Relaxed crystal structures

K2SnO3 (Cmcm), relaxed in r2SCAN:
{"group": "Cmcm", "cell": {"a": 10.254, "b": 7.162, "c": 5.735}, "sites": [["K", "8g", 0.3384, 0.1405, 0.25], ["Sn", "4c", 0, 0.0898, 0.25], ["O", "4c", 0, 0.3587, 0.25], ["O", "8e", 0.1309, 0, 0]]}

K3NbO4 (I-42m), relaxed in r2SCAN:
{"group": "I-42m", "cell": {"a": 6.637, "c": 7.234}, "sites": [["Nb", "2a", 0, 0, 0], ["K", "2b", 0, 0, 0.5], ["K", "4d", 0, 0.5, 0.25], ["O", "8i", 0.1618, 0.1618, 0.1476]]}
